Relaxed surfaces of TiSnO3 (P6322)

Miller indices refer to the conventional cell with roughly a = 5.1 Å, c = 14.5 Å. A slab's termination, or an adsorbate's site, needn't be the most stable one. Unless it was free, the lattice is the bulk crystal's, which may come from another functional.

A (0001) slab (12 O, 4 Sn and 4 Ti atoms), relaxed in r2SCAN:
20
Lattice="5.0747 0 0 -2.5373 4.3948 0 0 0 26.3017" pbc="T T F"
Sn 2.537 1.465 7.346
O -0.735 1.466 8.476
O 1.636 3.025 8.476
O -0.901 4.299 8.476
Ti 0 0 9.539
Ti 0 2.93 9.542
O 0.735 1.464 10.606
O -1.637 3.027 10.606
O 0.902 4.299 10.606
Sn 2.537 1.465 11.736
Sn 0 2.93 14.566
O 3.44 0.096 15.695
O 0.9 1.368 15.695
O 3.272 2.931 15.695
Ti 0 0 16.762
Ti 2.537 1.465 16.759
O 1.637 0.096 17.826
O 4.173 1.369 17.826
O 1.802 2.929 17.826
Sn 0 2.93 18.956
